Relaxed structures from a DFT study of a free-standing 0.5 nm thick (100) film of Ta (Im-3m); 3 atomic layers

They can include metastable forms, forms that only their symmetry keeps from distorting, and reference structures, such as a clean host or a free molecule. Many lattices were held, and may come from another functional.

A film (3 Ta atoms), relaxed in PBEsol:
3
Lattice="3.3087 0 0 0 3.3087 0 0 0 18.3" pbc="T T F"
Ta 0 0 7.743
Ta 1.654 1.654 9.15
Ta 0 0 10.557

A film (3 Ta atoms), relaxed in r2SCAN:
3
Lattice="3.3087 0 0 0 3.3087 0 0 0 18.3" pbc="T T F"
Ta 0 0 7.726
Ta 1.654 1.654 9.15
Ta 0 0 10.574
